Relaxed structures: Fm-3m Pt(111) on R-3 BaSnF6(11-20)

9 cells of Pt(111) on 2 of BaSnF6(11-20), with [1-21] along [1-10-1]; the film is strained by +1.2% and +1.2% in the plane and −1.5% along its normal. The learned potential PET-MAD placed the film on the substrate, for up to three pairs of terminations. DFT then relaxed up to 6 Å on each side of the interface, with the rest of the substrate held and the rest of the film rigid, and the same atoms of each slab alone.

The strained slab of Fm-3m Pt(111) alone (Pt54), relaxed in r2SCAN+rVV10:
54
Lattice="4.8797 0 0 2.4373 12.6764 0 0 0 25.6" pbc="T T F"
Pt 4.736 0.244 7.262
Pt 2.296 1.652 7.262
Pt 4.736 3.061 7.262
Pt 2.296 4.469 7.262
Pt 4.735 5.878 7.262
Pt 2.295 7.286 7.262
Pt 4.735 8.695 7.262
Pt 2.295 10.103 7.262
Pt 4.734 11.512 7.262
Pt 1.479 0.238 9.51
Pt 3.918 1.647 9.51
Pt 1.478 3.056 9.51
Pt 3.918 4.464 9.51
Pt 1.478 5.872 9.51
Pt 3.917 7.281 9.51
Pt 6.357 8.689 9.51
Pt 3.917 10.098 9.51
Pt 6.356 11.506 9.51
Pt 3.106 0.232 11.713
Pt 0.666 1.641 11.713
Pt 3.105 3.049 11.713
Pt 5.545 4.458 11.713
Pt 3.105 5.866 11.713
Pt 5.544 7.274 11.713
Pt 3.104 8.683 11.713
Pt 5.544 10.092 11.713
Pt 3.104 11.5 11.713
Pt 4.73 0.227 13.907
Pt 2.29 1.635 13.907
Pt 4.73 3.044 13.907
Pt 2.289 4.452 13.907
Pt 4.729 5.861 13.907
Pt 2.289 7.269 13.907
Pt 4.728 8.678 13.907
Pt 2.288 10.086 13.907
Pt 4.728 11.495 13.907
Pt 1.478 0.228 16.12
Pt 3.917 1.636 16.12
Pt 1.477 3.045 16.12
Pt 3.917 4.453 16.12
Pt 1.477 5.862 16.12
Pt 3.916 7.27 16.12
Pt 6.356 8.679 16.12
Pt 3.916 10.087 16.12
Pt 6.355 11.496 16.12
Pt 3.104 0.231 18.373
Pt 0.664 1.639 18.373
Pt 3.103 3.048 18.373
Pt 5.543 4.456 18.373
Pt 3.103 5.865 18.373
Pt 5.542 7.273 18.373
Pt 3.102 8.682 18.373
Pt 5.542 10.09 18.373
Pt 3.102 11.499 18.373
